Relaxed surfaces of WAl6O12 (P1)

Miller indices refer to the conventional cell with roughly a = 5.2 Å, b = 5.2 Å, c = 10.3 Å, alpha = 55.3°, beta = 55.3°, gamma = 55.3°. A slab's termination, or an adsorbate's site, needn't be the most stable one. Unless it was free, the lattice is the bulk crystal's, which may come from another functional.

A (111) slab (18 Al, 36 O and 3 W atoms), relaxed in r2SCAN with the first 19 atoms held:
57
Lattice="4.7927 0 0 -2.362 8.2858 0 0 0 27.5926" pbc="T T F"
O 1.657 4.24 11.821
O 2.993 0.521 12.057
Al 0.023 3.624 12.448
Al -0.021 6.807 12.408
O -0.927 5.235 12.487
O 0.888 2 13.011
O 1.661 6.432 13.133
W 2.377 1.124 13.649
O 3.365 2.955 13.614
Al 2.406 4.637 13.599
O -0.783 7.732 13.92
O 0.752 4.086 14.281
O 4.004 0.699 14.611
Al 2.325 7.23 14.732
Al 0.039 2.375 14.789
O 3.192 5.427 15.105
O 1.655 1.791 15.398
Al 0.034 4.967 15.767
O 1.064 6.397 15.772
O -0.817 5.404 7.393
O 0.372 1.385 7.613
O 1.579 6.496 8.002
Al 2.516 4.96 8.148
Al 2.453 7.976 8.28
O 3.26 3.182 8.503
Al 0.016 6.004 8.847
O -0.732 7.667 8.835
O 0.988 4.1 8.972
W -0.009 2.364 9.08
O 3.919 0.655 9.532
O 3.126 5.243 9.884
O 1.587 1.897 10.136
Al 2.284 0.142 10.313
Al 2.452 3.525 10.329
O 0.79 6.597 10.655
O -0.728 2.943 10.919
Al 2.419 6.147 11.281
O -1.344 7.58 11.406
O -0.663 3.142 16.329
O -1.778 7.624 16.593
Al 2.482 2.482 16.772
Al 2.399 5.749 16.823
O 1.578 4.098 16.986
O 3.415 0.981 17.455
O -0.75 5.269 17.677
Al 0.138 3.501 18.105
O 1.113 1.871 18.199
W 0.096 0.008 18.25
O 1.682 6.563 18.442
O 3.315 3.003 19.023
Al 2.641 1.257 19.084
O -0.61 7.898 19.12
Al 0.017 6.074 19.205
O 0.896 4.397 19.52
Al 2.601 4.499 19.654
O 4.066 0.532 19.84
O -1.215 5.643 20.376

A (001) slab (12 Al, 24 O and 2 W atoms), relaxed in r2SCAN with the first 17 atoms held:
38
Lattice="4.7927 0 0 -2.3952 4.5945 0 0 0 30.214" pbc="T T F"
Al 2.42 3.139 11.714
O 0.97 4.434 12.073
Al 0.039 1.122 12.343
O 1.655 1.857 12.757
O -1.508 4.087 13.148
W 2.377 0.328 13.839
O 4.004 1.366 14.011
O 0.597 3.53 14.818
O 1.579 1.008 15.396
Al -0.106 1.919 15.681
O -1.366 3.133 16.229
Al -0.054 4.367 16.667
O 4.023 0.568 16.851
O 0.761 2.727 17.334
Al 2.396 3.483 17.616
O 1.435 0.24 18.17
Al -0.025 1.466 18.474
O 1.417 3.804 7.271
Al -0.008 4.446 7.96
O 1.206 1.178 8.053
Al 2.135 2.716 8.41
O -0.882 3.022 8.692
O 3.202 0.577 9.427
Al 0.005 1.433 9.52
O 1.394 2.758 10.098
Al 0.02 4.009 10.585
O 0.741 0.194 10.771
O -0.749 2.392 11.274
O 3.127 2.291 18.82
O 1.593 4.421 19.259
Al 2.389 0.646 19.758
O 0.923 1.873 20.052
Al 2.33 3.153 20.353
O -0.904 4.041 20.89
O 3.256 1.541 21.152
W -0.13 2.613 21.857
O 1.507 3.386 21.937
O -0.53 2.565 23.496

A (110) slab (18 Al, 36 O and 3 W atoms), relaxed in r2SCAN with the first 23 atoms held:
57
Lattice="4.7927 0 0 0.0332 10.4246 0 0 0 25.3791" pbc="T T F"
O 2.993 0.883 10.907
O 4.05 3.537 10.934
O 3.147 6.089 10.903
O 4.056 8.701 10.867
O 1.613 9.54 12.134
O 0.795 6.951 12.221
O 1.657 4.347 12.282
O 0.888 1.813 12.401
W 2.377 0.748 12.604
Al 0.023 3.522 12.586
Al 2.429 6.251 12.623
Al 4.72 8.74 12.653
O 3.46 7.543 13.238
O 3.866 4.963 13.31
O 4.037 10.378 13.293
O 3.365 2.42 13.355
Al 4.772 6.418 13.908
Al 2.406 3.947 14.06
Al 0.039 1.394 14.17
O 0.752 3.157 14.441
O 1.661 5.769 14.404
O 0.631 8.376 14.445
O 1.655 0.605 14.472
O 0.665 4.036 7.293
O 3.814 2.153 8.418
O 3.315 9.995 8.747
W 4.77 3.636 8.794
O 3.259 4.783 8.814
O 4.017 7.366 8.799
Al 2.464 1.198 9.146
Al 4.746 9.083 9.141
Al 2.541 6.445 9.188
O 1.102 10.423 9.49
O 1.568 2.803 9.638
O 1.469 7.887 9.671
O 1.023 5.373 9.761
Al 2.412 9.328 10.211
Al 0.032 6.803 10.43
Al 2.441 4.231 10.522
O 4.071 6.537 15.704
O 4.027 1.406 15.774
O 3.284 4.08 15.756
O 3.367 9.298 15.864
Al 2.428 0.535 16.049
Al 2.352 5.893 16.056
Al 0.144 3.407 16.182
W 0.065 8.207 16.193
O 1.465 1.988 16.886
O 1.726 7.424 16.881
O 1.323 4.622 17.011
O 1.055 9.899 16.998
Al 2.546 3.329 17.243
Al 4.683 1.054 17.429
Al 2.636 8.969 17.561
O 4.102 2.832 17.837
O 4.065 8.003 17.906
O 3.229 0.197 17.956

A (101) slab (18 Al, 36 O and 3 W atoms), relaxed in r2SCAN with the first 27 atoms held:
57
Lattice="5.1824 0 0 -2.2653 8.107 0 0 0 27.8046" pbc="T T F"
O -0.601 2.814 11.592
Al 0.54 4.456 11.606
O -1.247 5.286 11.577
O -2.167 8.056 11.61
O 2.658 0.779 11.721
Al 0.904 1.651 11.721
O 2.022 3.344 11.879
O 1.367 6.156 12.021
Al 3.182 6.523 12.683
Al 3.449 3.778 12.928
O 0.129 4.417 13.492
O 0.876 1.639 13.657
O -0.601 7.087 13.706
O 2.699 5.157 13.944
Al 0.889 6.067 13.938
O 2.13 7.533 14.061
O 3.615 2.556 14.187
Al 0.133 3.073 14.713
W 0.643 0.241 14.888
O 2.315 0.547 15.817
O 1.617 3.413 15.798
Al 2.757 5.054 15.812
O 0.971 5.884 15.783
O -0.307 1.378 15.928
Al 3.122 2.25 15.928
O -0.943 3.942 16.085
O -1.599 6.755 16.228
O 1.187 4.521 7.47
Al 1.128 5.806 8.604
Al 1.434 3.397 8.8
O 3.122 3.865 9.312
O 2.515 6.516 9.377
O 0.004 6.912 9.475
O 3.959 1.076 9.559
O 1.449 1.993 9.849
O 0.447 4.564 9.814
Al -1.302 5.435 9.816
Al 3.142 2.498 10.504
W 1.373 7.813 10.651
Al 0.242 7.187 16.99
Al 0.51 4.38 17.116
O 2.366 5.053 17.73
O 3.047 2.15 17.983
Al 3.116 6.754 17.977
O 1.617 7.655 18.029
O -0.284 5.726 18.107
O -0.883 8.087 18.216
O 0.712 3.109 18.271
Al 2.437 3.661 19
W 2.805 0.675 19.435
Al 0.126 2.815 19.903
Al 0.012 5.446 19.881
O 3.956 4.091 19.958
O 4.327 1.317 20.184
O 1.689 1.808 20.267
O 1.272 4.333 20.304
O 0.271 7.163 20.35

A (112) slab (18 Al, 36 O and 3 W atoms), relaxed in r2SCAN with the first 19 atoms held:
57
Lattice="4.7927 0 0 0.0355 8.4174 0 0 0 27.4732" pbc="T T F"
Al 2.406 4.241 11.751
O 0.888 1.692 12.646
O 0.752 4.134 12.621
O 3.192 5.708 12.611
O 3.028 8.349 12.618
O 3.365 2.822 12.652
O 1.064 6.884 12.664
Al 0.034 5.667 13.416
W 2.377 1.285 13.651
Al 0.039 2.951 13.957
Al 2.377 6.838 13.973
O 4.004 1.433 14.692
O 1.579 0.005 14.768
O 1.655 2.777 14.782
O 4.055 4.349 14.832
O 4.058 6.903 14.787
O 1.471 5.546 14.872
Al 4.687 0.008 15.722
Al 2.42 4.158 15.69
O 3.266 0.209 8.243
O 0.881 1.302 8.218
O 2.929 2.834 8.206
O 0.674 6.806 8.236
Al 4.605 2.658 8.441
O 0.607 4.179 8.402
O 3.215 5.534 8.398
Al 2.25 4.238 9.075
W 4.817 8.19 9.056
Al 2.368 1.46 9.357
Al 4.676 5.48 9.472
O 4.065 1.619 10.149
O 1.577 0.041 10.292
O 1.603 5.502 10.44
O 3.983 7.053 10.372
O 1.637 2.917 10.463
O 3.849 4.199 10.549
Al 2.285 7.056 11.228
Al 4.799 2.797 11.278
Al 4.787 5.645 16.048
O 0.765 1.323 17.023
O 0.73 7.061 17.023
O 3.115 2.935 17.093
O 0.884 4.231 17.055
O 3.165 5.49 17.09
O 3.381 8.383 17.111
Al 2.383 1.28 18.033
Al 2.394 6.98 18.028
W 0.023 2.759 18.098
Al 2.436 4.263 18.343
Al 4.803 8.282 18.368
O 1.67 2.745 19.046
O 1.652 8.365 18.979
O 3.964 1.412 19.075
O 1.689 5.624 19.22
O 3.991 4.141 19.333
O 3.91 7.033 19.265
Al 4.811 5.636 19.443

A (01-1) slab (24 Al, 48 O and 4 W atoms), relaxed in r2SCAN with the first 29 atoms held:
76
Lattice="5.1814 0 0 -1.4827 10.8465 0 0 0 26.9568" pbc="T T F"
O 1.61 6.743 11.127
O 2.106 1.799 11.192
O 0.639 4.117 11.259
Al 0.182 10.773 11.264
O 0.299 8.932 11.574
Al 3.943 1.203 11.734
W 2.158 3.458 11.99
O 4.16 6.725 12.031
O 0.234 0.339 12.373
O 2.817 8.686 12.545
O 3.848 2.702 12.767
Al 2.5 6.694 12.811
O 2.8 0.211 12.917
Al -0.534 8.215 13.019
O 2.326 4.879 13.297
O 1.268 2.589 13.66
Al 2.731 10.104 13.686
O 0.914 7.205 13.797
Al 1.329 0.679 13.975
O -0.11 4.657 14.337
O -0.606 9.601 14.271
Al 4.63 2.786 14.409
O 3.605 6.975 14.404
O 4.748 0.945 14.718
Al 1.727 4.062 14.879
W -0.057 6.316 15.135
O 1.945 9.583 15.175
O 3.2 3.198 15.518
O 2.084 0.698 15.689
O 4.125 7.537 7.462
O 0.593 1.688 7.701
O 3.081 1.313 7.95
O 3.093 9.804 7.863
O 3.671 3.997 8.044
Al 3.927 5.819 8.044
Al 2.201 2.816 8.099
Al 2.512 7.983 8.296
O 2.26 6.225 8.407
Al -0.541 9.08 8.64
W 4.65 0.73 8.694
O 1.113 3.864 8.883
O 1.011 8.436 9.118
O -0.205 5.82 9.481
O -0.506 10.653 9.576
Al -0.504 3.854 9.755
Al 1.63 5.366 9.848
O 3.546 8.222 9.839
O 4.561 2.035 10.105
O 2.059 10.605 10.469
O 3.087 4.364 10.592
Al -0.178 7.244 10.649
Al 2.091 8.787 10.913
O 1.711 5.623 15.769
O 0.629 3.096 16.116
Al 0.313 9.588 16.092
Al 4.01 0.062 16.257
O 0.292 7.725 16.472
O 4.272 5.378 16.59
Al 2.066 2.051 16.84
Al 4.193 3.604 17.059
O -1.232 10.06 17.055
O 3.883 1.662 17.31
Al 2.554 5.905 17.34
O 1.505 9.951 17.494
O 2.596 4.107 17.791
O 3.397 7.333 17.867
Al 0.063 7.446 18.395
O 1.409 1.991 18.491
O 1.003 5.838 18.503
Al 1.147 4.029 18.699
W 2.887 9.297 18.718
Al 4.899 1.606 18.793
O -0.467 3.45 18.909
O 1.608 8.265 19.374
O -0.741 8.692 19.457
O 4.45 0.116 19.576
